Relaxed structures: Pnna BiNbO4(010) on Pca21 ZrO2(210)

2 cells of BiNbO4(010) on 1 of ZrO2(210), with [001] along [001]; the film is strained by +2.1% and +0.5% in the plane and −1.2% along its normal. The learned potential PET-MAD placed the film on the substrate, for up to three pairs of terminations. DFT then relaxed up to 6 Å on each side of the interface, with the rest of the substrate held and the rest of the film rigid, and the same atoms of each slab alone.

The interface (16 Bi, 16 Nb, 128 O and 32 Zr atoms), relaxed in r2SCAN+rVV10:
192
Lattice="5.0854 0 0 0 11.4182 0 0 0 56" pbc="T T F"
O 1.183 0.812 7.447
O 0.908 6.383 7.465
Zr 0.156 10.696 8.118
Zr 2.077 5.038 8.281
O 1.365 9.082 8.255
O 0.933 3.413 8.434
O 3.963 8.962 8.432
O 3.45 3.358 8.529
O 3.495 0.03 8.84
Zr 2.285 1.734 8.882
Zr 0.126 7.461 8.987
O 3.485 6.183 9.175
Zr 2.652 9.583 9.86
O 0.963 10.987 9.936
O 0.988 5.552 9.992
Zr 4.877 3.674 10.133
O 1.147 2.076 10.571
O 1.335 8.084 10.685
O 3.71 1.989 10.786
O 3.888 8.02 10.884
O 3.226 4.455 11.195
Zr 2.62 6.39 11.224
Zr 5.037 0.492 11.529
O 3.323 10.703 11.497
O 0.657 3.892 12.223
Zr 2.471 2.771 12.298
Zr 0.025 8.291 12.565
O 0.736 10.186 12.568
O 1.272 6.563 12.877
O 3.814 6.478 13.041
O 1.272 1.2 13.057
O 3.814 1.115 13.221
O 3.252 8.909 13.503
Zr 2.551 10.823 13.53
O 3.252 3.834 13.833
Zr 0.008 4.964 13.818
Zr 2.551 7.206 14.619
O 0.709 8.336 14.603
Zr 0.008 1.347 14.906
O 0.709 3.261 14.933
O 1.272 11.055 15.215
O 1.272 5.692 15.395
O 3.814 10.97 15.379
O 3.814 5.607 15.559
O 3.252 1.983 15.842
Zr 2.551 3.897 15.868
O 3.252 8.326 16.172
Zr 0.008 9.456 16.156
O 0.709 1.41 16.941
Zr 2.551 0.28 16.957
Zr 0.008 5.839 17.245
O 0.709 7.753 17.271
O 1.272 4.129 17.554
O 3.814 4.044 17.717
O 1.272 10.184 17.733
O 3.814 10.099 17.897
O 3.252 6.475 18.18
Zr 2.551 8.389 18.206
O 3.252 1.4 18.51
Zr 0.008 2.53 18.494
Zr 2.551 4.772 19.295
O 0.709 5.902 19.279
O 0.709 0.827 19.609
Zr 0.008 10.331 19.583
O 1.272 8.621 19.892
O 1.272 3.258 20.072
O 3.814 8.536 20.055
O 3.821 3.173 20.229
Zr 2.548 1.441 20.522
O 3.245 10.955 20.481
Zr 5.08 6.995 20.844
O 3.254 5.874 20.868
Zr 2.515 9.236 21.61
O 0.745 10.423 21.622
Zr 0.007 3.42 21.891
O 0.731 5.299 21.993
O 1.283 1.777 22.199
O 3.85 1.583 22.325
O 1.253 7.726 22.396
O 3.803 7.583 22.64
O 3.278 4.031 22.843
Zr 2.527 5.919 22.979
O 3.321 10.302 23.105
Zr 5.071 0.1 23.206
Zr 2.607 2.283 23.868
O 0.765 3.509 24.08
Zr 4.997 7.851 24.294
O 0.713 9.727 24.322
O 1.313 0.811 24.575
O 1.31 6.349 24.674
O 3.756 0.703 24.862
O 3.901 5.961 24.852
Zr 2.485 10.48 25.06
O 3.311 8.633 25.223
O 3.28 3.358 25.521
Zr 5.075 4.371 25.65
Bi 2.465 6.987 26.505
O 0.356 7.777 26.941
Bi 2.462 1.773 26.973
O 1.94 10.758 27.011
O 0.314 2.572 27.132
O 1.404 4.968 27.135
O 3.866 0.5 28.416
O 3.805 6.049 28.374
O 3.357 8.86 28.368
O 3.231 3.231 28.481
Nb 4.907 7.558 28.784
Nb 2.343 10.311 28.849
Nb 4.947 1.925 28.944
Nb 2.19 4.75 28.957
O 1.402 0.912 29.265
O 1.334 6.568 29.415
O 0.815 9.381 29.387
O 0.745 3.73 29.614
O 3.036 4.907 30.744
O 4.149 7.765 30.696
O 3.085 10.634 30.68
O 4.175 2.042 30.765
Bi 2.484 1.181 31.804
Bi 4.735 4.035 31.808
Bi 2.484 6.89 31.804
Bi 4.735 9.743 31.808
O 4.045 0.238 32.949
O 4.045 5.947 32.949
O 3.174 3.093 32.951
O 3.174 8.802 32.951
O 1.068 1.861 34.012
O 1.062 4.715 34.014
O 1.068 7.57 34.012
O 1.062 10.425 34.014
Nb 4.88 0.703 34.687
Nb 2.339 3.558 34.685
Nb 4.88 6.412 34.687
Nb 2.339 9.267 34.685
O 3.579 1.835 35.362
O 3.637 4.69 35.361
O 3.579 7.544 35.362
O 3.637 10.399 35.361
O 0.636 0.251 36.424
O 1.499 3.102 36.425
O 0.636 5.96 36.424
O 1.499 8.811 36.425
Bi 2.194 1.201 37.565
Bi 5.029 4.051 37.571
Bi 2.194 6.91 37.565
Bi 5.029 9.76 37.571
O 0.629 2.138 38.709
O 1.505 4.994 38.711
O 0.629 7.847 38.709
O 1.505 10.704 38.711
O 3.603 0.526 39.781
O 3.623 3.384 39.779
O 3.603 6.235 39.781
O 3.623 9.093 39.779
Nb 2.339 4.535 40.449
Nb 2.339 10.244 40.449
Nb 4.883 1.68 40.451
Nb 4.883 7.389 40.451
O 1.093 0.543 41.123
O 1.046 3.395 41.121
O 1.093 6.252 41.123
O 1.046 9.104 41.121
O 4.043 2.132 42.193
O 3.175 4.983 42.195
O 4.043 7.841 42.193
O 3.175 10.692 42.195
Bi 2.484 1.181 43.333
Bi 4.735 4.035 43.337
Bi 2.484 6.89 43.333
Bi 4.735 9.743 43.337
O 3.131 3.112 44.407
O 3.131 8.821 44.407
O 4.037 0.254 44.511
O 4.037 5.963 44.511
O 1.07 1.917 45.515
O 1.15 4.823 45.513
O 1.07 7.626 45.515
O 1.15 10.532 45.513
Nb 2.213 3.472 46.154
Nb 2.213 9.181 46.154
Nb 4.86 0.739 46.268
Nb 4.86 6.448 46.268
O 3.622 1.94 46.831
O 3.707 4.596 46.797
O 3.622 7.65 46.831
O 3.707 10.305 46.797
O 1.381 3.271 47.884
O 1.381 8.98 47.884
O 0.405 0.256 48.033
O 0.405 5.965 48.033
Bi 4.731 4.115 48.572
Bi 4.731 9.824 48.572

The strained slab of Pnna BiNbO4(010) alone (16 Bi, 16 Nb and 64 O atoms), relaxed in r2SCAN+rVV10:
96
Lattice="5.0854 0 0 0 11.4182 0 0 0 35.84" pbc="T T F"
Bi 2.583 1.416 7
Bi 2.583 7.124 7.001
O 1.751 5.187 7.443
O 1.752 10.896 7.443
O 0.703 2.095 7.54
O 0.703 7.804 7.541
O 3.365 3.152 8.484
O 3.366 8.861 8.484
O 3.648 0.573 8.661
O 3.648 6.282 8.662
Nb 2.339 4.583 9.126
Nb 2.339 10.292 9.126
Nb 5.029 1.837 9.287
Nb 5.029 7.546 9.288
O 1.126 0.589 9.914
O 0.904 3.526 9.858
O 1.126 6.298 9.914
O 0.904 9.235 9.859
O 3.192 4.959 10.907
O 3.191 10.668 10.908
O 4.07 2.138 11.017
O 4.07 7.847 11.017
Bi 2.487 1.19 12.11
Bi 4.737 4.044 12.113
Bi 2.487 6.899 12.11
Bi 4.737 9.753 12.113
O 4.048 0.248 13.254
O 3.176 3.102 13.256
O 4.048 5.957 13.254
O 3.176 8.812 13.256
O 1.07 1.87 14.318
O 1.065 4.725 14.319
O 1.07 7.579 14.318
O 1.065 10.434 14.319
Nb 4.882 0.712 14.993
Nb 2.341 3.568 14.991
Nb 4.882 6.421 14.993
Nb 2.341 9.277 14.991
O 3.581 1.844 15.667
O 3.639 4.699 15.666
O 3.581 7.553 15.667
O 3.639 10.408 15.666
O 0.639 0.261 16.73
O 1.501 3.112 16.73
O 0.639 5.97 16.73
O 1.501 8.821 16.73
Bi 2.196 1.21 17.871
Bi 5.031 4.061 17.877
Bi 2.196 6.919 17.871
Bi 5.031 9.77 17.877
O 0.632 2.148 19.014
O 1.507 5.004 19.016
O 0.632 7.857 19.014
O 1.507 10.713 19.016
O 3.605 0.535 20.087
O 3.625 3.393 20.084
O 3.605 6.245 20.087
O 3.625 9.102 20.084
Nb 4.885 1.69 20.757
Nb 2.341 4.545 20.755
Nb 4.885 7.399 20.757
Nb 2.341 10.254 20.755
O 1.096 0.552 21.429
O 1.048 3.405 21.427
O 1.096 6.261 21.429
O 1.048 9.114 21.427
O 4.046 2.141 22.498
O 3.178 4.992 22.501
O 4.046 7.85 22.498
O 3.178 10.701 22.501
Bi 2.487 1.19 23.639
Bi 4.737 4.044 23.642
Bi 2.487 6.899 23.639
Bi 4.737 9.753 23.642
O 3.133 3.122 24.713
O 3.133 8.831 24.713
O 4.039 0.264 24.817
O 4.039 5.973 24.817
O 1.072 1.927 25.821
O 1.152 4.832 25.818
O 1.072 7.636 25.821
O 1.152 10.541 25.818
Nb 2.215 3.482 26.459
Nb 2.215 9.191 26.459
Nb 4.862 0.749 26.574
Nb 4.862 6.458 26.574
O 3.624 1.95 27.137
O 3.709 4.606 27.102
O 3.624 7.659 27.137
O 3.709 10.315 27.102
O 1.383 3.281 28.19
O 1.383 8.99 28.19
O 0.408 0.266 28.338
O 0.408 5.975 28.338
Bi 4.733 4.124 28.878
Bi 4.733 9.833 28.878
